Relaxed structures from a DFT study of these cases, among others:
- MoO2Cl2 adsorbed on a full inhibitor layer of butylamine (bound by BuNH2 → C4H10N* + ½ H2; 5.9 per nm²) on bare Mo(110)
- the reaction MoO2Cl2 → MoO2Cl* + Cl* at a full inhibitor layer of butylamine (bound by BuNH2 → C4H10N* + ½ H2; 5.9 per nm²) on bare Mo(110)
- the reaction MoO2Cl2 → MoO2Cl2* (between the inhibitors) at a full inhibitor layer of butylamine (bound by BuNH2 → C4H10N* + ½ H2; 5.9 per nm²) on bare Mo(110)
- the reaction [C4H10N]* + MoO2Cl2 → Cl* + [C4H10N]MoO2Cl* at a full inhibitor layer of butylamine (bound by BuNH2 → C4H10N* + ½ H2; 5.9 per nm²) on bare Mo(110)
- MoO2Cl2 adsorbed on a full inhibitor layer of butylamine (bound by BuNH2 → C4H10N* + ½ H2; 5.9 per nm²), less one molecule per cell, on bare Mo(110)
- the reaction MoO2Cl2 → MoOCl2* + O* at a full inhibitor layer of butylamine (bound by BuNH2 → C4H10N* + ½ H2; 5.9 per nm²), less one molecule per cell, on bare Mo(110)
- the reaction [C4H10N]* + MoO2Cl2 → Cl* + [C4H10N]MoO2Cl* at a full inhibitor layer of butylamine (bound by BuNH2 → C4H10N* + ½ H2; 5.9 per nm²), less one molecule per cell, on bare Mo(110)
- the reaction MoO2Cl2 → MoO2Cl* + Cl* at a full inhibitor layer of butylamine (bound by BuNH2 → C4H10N* + ½ H2; 5.9 per nm²), less one molecule per cell, on bare Mo(110)

They can include metastable forms and reference structures, such as a clean host or a free molecule. Learned potentials proposed many of the starting structures, and made any amorphous part.

A slab (C28ClH70Mo88N7), relaxed in r2SCAN+rVV10 with the first 44 atoms held:
194
Lattice="12.9631 0 0 -6.1003 11.8623 0 0 0 30" pbc="T T F"
Mo 6.482 0 6
Mo 9.15 0.539 6
Mo 11.819 1.078 6
Mo 1.525 1.618 6
Mo 4.194 2.157 6
Mo 6.863 2.696 6
Mo 9.532 3.235 6
Mo -0.762 3.774 6
Mo 1.906 4.314 6
Mo 4.575 4.853 6
Mo 7.244 5.392 6
Mo -3.05 5.931 6
Mo -0.381 6.47 6
Mo 2.288 7.01 6
Mo 4.957 7.549 6
Mo 7.625 8.088 6
Mo -2.669 8.627 6
Mo 0 9.166 6
Mo 2.669 9.706 6
Mo 5.338 10.245 6
Mo -4.957 10.784 6
Mo -2.288 11.323 6
Mo 0 0 8.223
Mo 2.669 0.539 8.223
Mo 5.338 1.078 8.223
Mo 8.007 1.618 8.223
Mo 10.676 2.157 8.223
Mo 0.381 2.696 8.223
Mo 3.05 3.235 8.223
Mo 5.719 3.774 8.223
Mo 8.388 4.314 8.223
Mo -1.906 4.853 8.223
Mo 0.763 5.392 8.223
Mo 3.431 5.931 8.223
Mo 6.1 6.47 8.223
Mo 8.769 7.01 8.223
Mo -1.525 7.549 8.223
Mo 1.144 8.088 8.223
Mo 3.813 8.627 8.223
Mo 6.482 9.166 8.223
Mo -3.813 9.706 8.223
Mo -1.144 10.245 8.223
Mo 1.525 10.784 8.223
Mo 4.194 11.323 8.223
Mo 1.527 1.62 10.444
Mo 4.184 2.151 10.418
Mo 1.923 4.32 10.42
Mo -0.007 9.163 10.418
Mo 5.341 10.222 10.44
Mo -4.966 10.79 10.443
Mo 6.486 0.01 10.472
Mo 9.161 0.54 10.451
Mo 11.819 1.082 10.459
Mo 6.86 2.701 10.471
Mo 9.539 3.243 10.504
Mo -0.738 3.795 10.463
Mo 4.595 4.874 10.466
Mo 7.255 5.413 10.451
Mo 9.904 5.905 10.463
Mo -0.394 6.454 10.475
Mo 2.281 7.003 10.473
Mo 4.938 7.538 10.478
Mo 7.611 8.073 10.478
Mo -2.668 8.624 10.462
Mo 2.657 9.698 10.464
Mo -2.295 11.323 10.468
Mo 5.766 3.778 12.526
Mo -1.544 7.529 12.511
Mo 1.453 10.74 12.512
Mo -6.065 11.852 12.548
Mo 2.681 0.58 12.579
Mo 10.81 2.165 12.56
Mo 0.419 2.691 12.564
Mo 3.055 3.218 12.553
Mo 8.419 4.259 12.649
Mo 3.423 5.842 12.616
Mo 8.727 7.072 12.633
Mo 3.762 8.735 12.635
Mo 6.452 9.216 12.557
Mo 4.156 11.317 12.594
Mo 5.348 1.063 12.663
Mo 0.756 5.413 12.681
Mo 1.157 8.068 12.655
Mo -3.788 9.697 12.664
Mo -1.18 10.275 12.656
Mo 7.975 1.577 12.768
Mo 6.079 6.473 12.791
Mo -1.903 4.859 12.863
N 6.579 1.189 14.426
N 4.601 6.125 14.395
N 7.479 6.946 14.39
N 2.442 8.438 14.365
N -2.514 9.991 14.393
N 9.607 4.273 14.46
N -0.481 5.427 14.465
Cl 9.887 0.973 14.578
H 9.724 3.288 14.681
H 6.642 0.246 14.807
H 4.774 4.101 14.819
H -0.51 7.508 14.785
H 2.557 7.539 14.833
H -2.411 9.083 14.846
H 7.559 6.079 14.912
H 4.523 7.012 14.89
H 6.943 8.927 14.922
H 2.17 10.447 14.898
H 3.401 0.126 15.022
H -0.367 4.593 15.037
H 6.702 3.11 15.237
C 4.641 5.042 15.379
C -0.664 6.572 15.369
C 7.457 8.045 15.361
C 2.206 9.457 15.39
H 2.515 5.007 15.492
C -2.779 10.973 15.452
C 6.411 2.104 15.565
H 8.483 8.39 15.559
H 9.498 5.982 15.677
H -1.693 6.61 15.747
H 5.352 2.152 15.846
C 9.366 4.9 15.761
H -3.81 10.867 15.823
H 1.224 9.304 15.858
H 5.511 5.142 16.047
H 4.244 9.751 16.006
H 8.316 4.735 16.067
H 3.309 2.775 16.153
C 3.357 4.909 16.191
H 1.304 6.784 16.218
H -0.783 10.972 16.249
H 8.295 1.747 16.53
H 5.712 7.569 16.529
C 3.281 9.499 16.469
H -1.663 4.45 16.592
C 0.286 6.581 16.56
C -1.81 10.827 16.613
C 6.786 7.706 16.687
C 7.231 1.699 16.778
C 3.245 3.57 16.908
C 10.248 4.339 16.868
H 3.28 5.735 16.911
H 3.389 8.489 16.894
H 7.018 0.648 17.011
H 10.074 3.259 16.957
H 1.087 3.419 17.017
H 0.314 5.573 16.99
H -1.862 9.789 16.964
H 7.176 6.747 17.055
H 2.914 11.494 17.142
H -0.125 8.584 17.234
H 6.869 9.771 17.278
H 4.172 0.93 17.479
H 4.102 3.438 17.577
H -3.759 8.768 17.604
C 2.938 10.49 17.573
C 1.95 3.399 17.688
C -0.097 7.573 17.651
C 7.028 8.789 17.739
H 7.091 3.604 17.77
C -2.098 11.755 17.784
H 1.92 10.284 17.931
C 6.958 2.543 18.016
H -1.115 7.361 17.998
H -3.16 11.683 18.043
H -2.898 6.102 18.073
H 1.929 2.444 18.218
C 10.002 5.017 18.209
H 5.911 2.428 18.314
H 1.821 4.195 18.427
C 8.418 8.726 18.362
H 4.911 10.741 18.43
H 8.977 4.816 18.541
H 1.885 7.763 18.51
H 6.279 8.7 18.53
C 3.903 10.47 18.748
C 0.864 7.539 18.831
H -0.184 11.459 18.762
H 8.917 2.257 18.901
H 8.547 7.795 18.919
H -0.947 4.806 18.976
C -1.25 11.42 19.004
H -4.378 9.555 19.053
C 7.864 2.16 19.178
H 3.952 9.477 19.202
C -1.972 4.576 19.279
H 0.876 6.552 19.301
H 10.936 3.498 19.446
H -1.467 10.409 19.359
H 7.699 1.12 19.471
H 3.597 11.176 19.523
H 0.589 8.27 19.595
H 4.672 0.25 19.829
H 7.69 2.786 20.056
H -2.159 5.073 20.233

A molecule (C4ClH10MoNO2), relaxed in r2SCAN+rVV10:
19
C4ClH10MoNO2
C 0.719 2.206 1.538
C 0.61 0.949 0.687
C -0.497 0.02 1.17
C -0.613 -1.27 0.366
N -0.986 -1.034 -1.026
H 1.515 2.86 1.18
H -0.213 2.776 1.517
H 0.931 1.96 2.58
H 0.429 1.225 -0.356
H 1.561 0.406 0.695
H -1.46 0.545 1.151
H -0.32 -0.254 2.216
H 0.34 -1.804 0.373
H -1.357 -1.934 0.819
H -1.853 -0.515 -1.122
Mo 0.095 -1.333 -2.577
O 1.713 -1.191 -2.104
O -0.321 -0.177 -3.737
Cl -0.295 -3.434 -3.37
